Relaxed surfaces of NbV3C2 (Imma)

Miller indices refer to the conventional cell with roughly a = 6.1 Å, b = 6.7 Å, c = 7.1 Å. A slab's termination, or an adsorbate's site, needn't be the most stable one. Unless it was free, the lattice is the bulk crystal's, which may come from another functional.

A (125) slab (36 C, 18 Nb and 54 V atoms), relaxed in r2SCAN with the first 40 atoms held:
108
Lattice="10.3016 0 0 1.7751 10.8977 0 0 0 26.0636" pbc="T T F"
Nb 4.268 5.087 10.958
V 4.96 10.181 11.068
C 1.16 2.293 11.193
V 9.436 5.303 11.318
Nb 10.128 10.397 11.427
V 6.979 3.839 11.492
C 8.487 7.066 11.635
V 7.633 8.903 11.702
C 3.833 1.015 11.827
V 1.808 4.025 11.952
C 11.255 5.862 12.018
Nb 9.613 2.532 12.226
V 2.462 9.089 12.162
V 10.306 7.626 12.336
C 8.281 10.635 12.46
V 4.481 2.747 12.585
Nb 5.173 7.842 12.695
V 2.023 1.284 12.759
C 3.531 4.511 12.903
V 2.677 6.348 12.969
C 10.954 9.358 13.094
V 7.153 1.47 13.219
C 6.299 3.307 13.286
V 7.807 6.534 13.429
Nb 6.433 10.874 13.494
V 5.35 5.071 13.603
C 3.325 8.08 13.728
V 9.826 0.192 13.853
Nb 10.518 5.286 13.962
V 9.144 9.626 14.027
C 8.877 1.955 14.17
V 8.023 3.793 14.237
C 5.998 6.803 14.362
V 3.973 9.812 14.487
C 1.343 0.752 14.553
V 2.852 3.979 14.697
Nb 1.477 8.319 14.761
V 10.696 2.515 14.871
C 8.671 5.525 14.996
V 6.646 8.535 15.121
C 1.006 3.388 7.738
Nb 2.595 7.185 7.719
C 5.546 9.972 7.749
V 1.991 1.754 7.903
V 9.957 1.656 8.083
C 3.841 2.508 8.136
V 10.698 5.296 8.183
Nb 3.651 9.834 8.28
V 4.546 0.664 8.444
C 8.177 8.787 8.382
V 2.78 4.225 8.47
V 5.292 5.971 8.523
C 11.066 7.279 8.558
V 6.364 8.585 8.788
C 6.358 1.274 8.96
Nb 8.034 4.686 8.963
V 8.945 10.381 9.002
V 5.463 3.04 9.225
C 3.472 6.064 9.219
C 9.077 0.038 9.318
Nb 9.166 7.436 9.528
V 11.63 9.006 9.543
V 10.611 3.299 9.688
V 8.089 1.828 9.835
C 6.145 4.847 9.862
V 4.001 7.83 10.138
V 0.517 0.62 10.231
Nb 3.074 2.177 10.238
V 1.64 6.248 10.196
C 3.115 9.651 10.338
C 8.783 3.575 10.545
C 5.9 8.411 10.728
V 6.713 6.525 10.83
V 5.698 0.898 10.961
V 4.126 6.909 15.214
Nb 5.585 2.829 15.26
V 3.131 1.327 15.384
C 5.734 10.338 15.396
C 1.038 4.228 15.641
C 8.489 9.079 15.827
V 5.895 0.045 15.965
V 8.241 1.554 16.005
Nb 6.774 5.72 15.978
V 9.263 7.204 15.962
C 3.712 3.023 16.365
V 1.696 5.956 16.376
V 9.509 4.524 16.5
Nb 0.751 0.196 16.671
V 10.261 9.664 16.672
C 6.414 1.797 16.943
C 10.959 7.727 16.875
V 4.375 4.873 17.028
Nb 1.807 3.112 17.222
C 3.421 6.588 17.212
V 2.536 8.3 17.217
V 5.529 10.384 17.3
C 9.143 0.47 17.632
V 5.133 7.534 17.563
V 4.633 1.918 17.702
V 7.05 3.632 17.718
Nb 7.674 8.777 17.739
C 3.947 9.44 17.7
V 9.448 2.458 17.968
C 5.973 5.463 18.031
V 10.206 6.1 18.111
V 7.8 6.077 18.337
Nb 7.223 0.567 18.398
C 8.831 4.426 18.445

A (213) slab (24 C, 12 Nb and 36 V atoms), relaxed in r2SCAN with the first 28 atoms held:
72
Lattice="5.7181 0 0 -1.1272 13.9308 0 0 0 24.7819" pbc="T T F"
V 4.862 1.823 10.246
V 1.439 8.789 10.246
V 0.71 3.878 10.963
V 3.005 10.844 10.963
Nb 3.601 4.183 11.249
V 0.11 11.171 11.334
C 3.11 8.865 11.392
C 1.877 5.41 11.498
C 4.172 12.375 11.498
C 0.644 1.956 11.604
Nb 0.153 6.637 11.746
V 2.517 13.58 11.661
V 3.044 6.942 12.032
V -0.378 13.907 12.032
V 2.315 2.031 12.75
V 4.61 8.997 12.75
Nb 1.784 9.302 13.036
V 5.138 2.359 13.121
C 2.42 0.052 13.178
C 3.482 3.563 13.284
C 0.06 10.529 13.284
V 1.827 4.768 13.448
C 4.544 7.074 13.39
Nb 4.054 11.756 13.533
V 4.65 5.095 13.819
V 1.227 12.061 13.819
V 3.92 0.185 14.536
V 0.497 7.15 14.536
V 1.198 0.279 7.361
Nb 0.449 8.043 7.731
C 2.172 2.023 7.759
C 4.386 9.121 7.833
C 0.028 12.362 7.846
V 3.825 0.989 7.874
V 3.113 7.571 7.94
C 3.11 5.583 8.085
Nb 2.565 10.226 8.162
V 0.187 2.622 8.254
V 3.119 3.641 8.546
V -0.285 10.6 8.663
V 1.419 12.659 9.204
V 4.676 5.733 9.278
Nb 4.354 13.057 9.423
C 4.912 3.776 9.51
V 1.864 6.02 9.574
C 3.714 0.279 9.72
C 0.257 7.241 9.676
C 1.351 10.76 9.829
Nb 1.921 1.452 9.932
V 4.307 8.428 9.883
Nb 1.143 0.556 14.849
V 3.347 7.511 14.899
C 0.586 5.179 14.953
C 5.068 1.729 15.062
C 1.68 8.698 15.106
V 0.073 9.919 15.208
C 2.742 12.163 15.272
Nb 3.3 2.882 15.359
V 2.978 10.206 15.504
V 0.518 3.279 15.578
V 2.222 5.339 16.119
V 4.535 12.298 16.236
V 1.75 13.317 16.528
Nb 5.09 5.713 16.62
C 4.545 10.356 16.696
V 4.542 8.368 16.842
V 4.957 1.019 16.908
C 1.909 3.577 16.936
C 3.269 6.818 16.949
C -0.235 13.915 17.023
Nb 1.488 7.896 17.051
V 1.865 1.729 17.421
